Relaxed structures: Pna21 CdP2(100) on Pbca ZnAs(010)

3 cells of CdP2(100) on 2 of ZnAs(010), with [010] along [100]; the film is strained by +4.8% and −2.9% in the plane and −0.8% along its normal. The learned potential PET-MAD placed the film on the substrate, for up to three pairs of terminations. DFT then relaxed up to 6 Å on each side of the interface, with the rest of the substrate held and the rest of the film rigid, and the same atoms of each slab alone.

The interface (56 As, 24 Cd, 48 P and 56 Zn atoms), relaxed in r2SCAN+rVV10:
184
Lattice="5.6609 0 0 0 15.0614 0 0 0 56" pbc="T T F"
As 2.031 0.744 6.664
As 4.864 3.019 6.663
As 2.031 8.275 6.664
As 4.864 10.549 6.663
Zn 0.407 6.588 7.346
Zn 0.407 14.118 7.346
Zn 3.239 4.708 7.351
Zn 3.239 12.239 7.351
As 0.787 4.324 8.006
As 3.617 6.973 8.006
As 0.787 11.855 8.006
As 3.617 14.503 8.006
Zn 5.599 1.324 8.299
Zn 2.772 2.435 8.299
Zn 5.599 8.854 8.299
Zn 2.772 9.966 8.299
Zn 5.476 4.753 10.231
Zn 2.648 6.544 10.232
Zn 5.476 12.284 10.231
Zn 2.648 14.075 10.232
As 0.792 0.77 10.539
As 3.623 2.996 10.54
As 0.792 8.3 10.539
As 3.623 10.527 10.54
As 2.053 4.53 11.583
As 4.884 6.766 11.583
As 2.053 12.061 11.583
As 4.884 14.297 11.583
Zn 3.051 1.005 11.885
Zn 0.22 2.761 11.885
Zn 3.051 8.535 11.885
Zn 0.22 10.291 11.885
Zn 3.051 4.77 13.82
Zn 0.22 6.526 13.82
Zn 3.051 12.301 13.82
Zn 0.22 14.057 13.82
As 2.053 0.765 14.122
As 4.884 3.001 14.122
As 2.053 8.295 14.122
As 4.884 10.531 14.122
As 0.777 4.53 15.19
As 3.608 6.766 15.19
As 0.777 12.061 15.19
As 3.608 14.297 15.19
Zn 5.441 1.005 15.492
Zn 2.61 2.761 15.492
Zn 5.441 8.535 15.492
Zn 2.61 10.291 15.492
Zn 5.441 4.77 17.427
Zn 2.61 6.526 17.427
Zn 5.441 12.301 17.427
Zn 2.61 14.057 17.427
As 0.777 0.765 17.73
As 3.608 3.001 17.73
As 0.777 8.295 17.73
As 3.608 10.531 17.73
As 2.053 4.53 18.797
As 4.884 6.766 18.797
As 2.053 12.061 18.797
As 4.884 14.297 18.797
Zn 3.051 1.005 19.1
Zn 0.22 2.761 19.1
Zn 3.051 8.535 19.1
Zn 0.22 10.291 19.1
Zn 3.051 4.77 21.035
Zn 0.22 6.526 21.035
Zn 3.051 12.301 21.035
Zn 0.22 14.057 21.035
As 2.053 0.765 21.337
As 4.884 3.001 21.337
As 2.053 8.295 21.337
As 4.884 10.531 21.337
As 0.777 4.53 22.405
As 3.608 6.766 22.405
As 0.777 12.061 22.405
As 3.608 14.297 22.405
Zn 5.441 1.005 22.707
Zn 2.61 2.761 22.707
Zn 5.441 8.535 22.707
Zn 2.61 10.291 22.707
Zn 5.441 4.77 24.642
Zn 2.61 6.526 24.642
Zn 5.441 12.301 24.642
Zn 2.61 14.057 24.642
As 0.777 0.765 24.944
As 3.608 3.001 24.944
As 0.777 8.295 24.944
As 3.608 10.531 24.944
As 2.062 4.535 26.019
As 4.896 6.757 26.049
As 2.028 12.055 25.954
As 4.87 14.31 25.964
Zn 3.013 1.011 26.316
Zn 0.215 2.784 26.264
Zn 0.19 10.298 26.307
Zn 3.04 8.532 26.389
Zn 0.193 13.726 28.107
Zn 2.913 12.302 28.188
Zn 2.954 4.735 28.323
Zn 0.338 6.535 28.284
As 4.846 3.11 28.482
As 4.888 10.641 28.53
As 2.065 0.674 28.563
As 2.097 8.39 28.73
Zn 5.279 0.868 29.145
As 0.845 4.419 29.649
As 3.623 14.174 29.625
As 3.676 6.797 29.655
Zn 5.437 8.576 29.809
As 0.76 12.074 29.779
Zn 2.577 2.569 30.047
Zn 2.717 10.569 30.046
Cd 5.36 14.696 31.832
P 3.497 1.58 32.04
Cd 5.51 4.614 32.039
Cd 0.04 9.533 32.115
P 3.617 6.366 32.162
P 3.662 11.197 32.216
P 1.901 0.451 33.059
P 1.956 5.431 33.236
P 2.042 10.42 33.404
P 4.424 12.927 33.405
P 4.404 2.874 33.536
P 4.424 7.82 33.574
P 2.839 14.021 34.422
P 2.821 3.917 34.578
P 2.841 8.807 34.652
Cd 0.942 2.119 34.806
Cd 0.927 12.288 34.828
Cd 0.945 7.143 34.862
Cd 3.773 4.671 36.788
Cd 3.773 9.691 36.788
Cd 3.773 14.712 36.788
P 0.045 1.37 37.08
P 0.045 6.39 37.08
P 0.045 11.411 37.08
P 1.637 0.381 38.172
P 1.637 5.402 38.172
P 1.637 10.422 38.172
P 4.784 2.894 38.375
P 4.784 7.915 38.375
P 4.784 12.935 38.375
P 0.701 3.879 39.47
P 0.701 8.899 39.47
P 0.701 13.92 39.47
Cd 2.639 2.178 39.751
Cd 2.639 7.198 39.751
Cd 2.639 12.219 39.751
Cd 5.47 4.688 41.713
Cd 5.47 9.709 41.713
Cd 5.47 14.729 41.713
P 3.536 1.371 41.994
P 3.536 6.392 41.994
P 3.536 11.412 41.994
P 1.957 0.382 43.087
P 1.957 5.402 43.087
P 1.957 10.423 43.087
P 4.466 2.893 43.295
P 4.466 7.913 43.295
P 4.466 12.934 43.295
P 2.871 3.878 44.385
P 2.871 8.899 44.385
P 2.871 13.919 44.385
Cd 0.938 2.154 44.672
Cd 0.938 7.175 44.672
Cd 0.938 12.195 44.672
Cd 3.792 4.679 46.601
Cd 3.792 9.7 46.601
Cd 3.792 14.72 46.601
P 0.007 1.384 46.892
P 0.007 6.404 46.892
P 0.007 11.425 46.892
P 1.581 0.306 47.916
P 1.581 5.327 47.916
P 1.581 10.347 47.916
P 4.842 2.938 48.242
P 4.842 7.959 48.242
P 4.842 12.979 48.242
Cd 2.532 2.352 49.094
Cd 2.532 7.373 49.094
Cd 2.532 12.393 49.094
P 0.627 4.033 49.45
P 0.627 9.054 49.45
P 0.627 14.074 49.45

The strained slab of Pna21 CdP2(100) alone (24 Cd and 48 P atoms), relaxed in r2SCAN+rVV10:
72
Lattice="5.6609 0 0 0 15.0614 0 0 0 30.72" pbc="T T F"
P 3.446 1.51 6.612
P 3.446 6.531 6.612
P 3.446 11.551 6.611
Cd 5.359 4.869 6.961
Cd 5.358 9.889 6.961
Cd 5.359 14.91 6.961
P 2.009 0.415 7.834
P 2.009 5.435 7.834
P 2.008 10.456 7.834
P 4.416 2.81 8.142
P 4.416 7.83 8.142
P 4.415 12.851 8.142
P 2.851 3.887 9.185
P 2.851 8.907 9.185
P 2.851 13.927 9.186
Cd 0.964 2.152 9.472
Cd 0.964 7.173 9.472
Cd 0.963 12.193 9.472
Cd 3.779 4.655 11.418
Cd 3.779 9.675 11.418
Cd 3.779 14.695 11.418
P 0.051 1.353 11.711
P 0.051 6.374 11.711
P 0.051 11.394 11.711
P 1.643 0.365 12.803
P 1.643 5.385 12.803
P 1.643 10.406 12.803
P 4.79 2.878 13.005
P 4.79 7.899 13.005
P 4.79 12.919 13.005
P 0.707 3.863 14.101
P 0.707 8.883 14.101
P 0.707 13.904 14.101
Cd 2.645 2.162 14.382
Cd 2.645 7.182 14.382
Cd 2.645 12.203 14.382
Cd 5.476 4.672 16.344
Cd 5.476 9.693 16.344
Cd 5.476 14.713 16.344
P 3.542 1.355 16.625
P 3.542 6.375 16.625
P 3.542 11.396 16.625
P 1.963 0.366 17.717
P 1.963 5.386 17.717
P 1.963 10.407 17.717
P 4.472 2.877 17.925
P 4.472 7.897 17.925
P 4.472 12.918 17.925
P 2.877 3.862 19.016
P 2.877 8.883 19.016
P 2.877 13.903 19.016
Cd 0.944 2.138 19.303
Cd 0.944 7.159 19.303
Cd 0.944 12.179 19.303
Cd 3.798 4.663 21.232
Cd 3.798 9.684 21.232
Cd 3.798 14.704 21.232
P 0.013 1.367 21.523
P 0.013 6.388 21.523
P 0.013 11.408 21.523
P 1.587 0.29 22.547
P 1.587 5.311 22.547
P 1.587 10.331 22.547
P 4.848 2.922 22.872
P 4.848 7.943 22.872
P 4.848 12.963 22.872
Cd 2.538 2.336 23.724
Cd 2.538 7.357 23.724
Cd 2.538 12.377 23.724
P 0.633 4.017 24.081
P 0.633 9.038 24.081
P 0.633 14.058 24.081
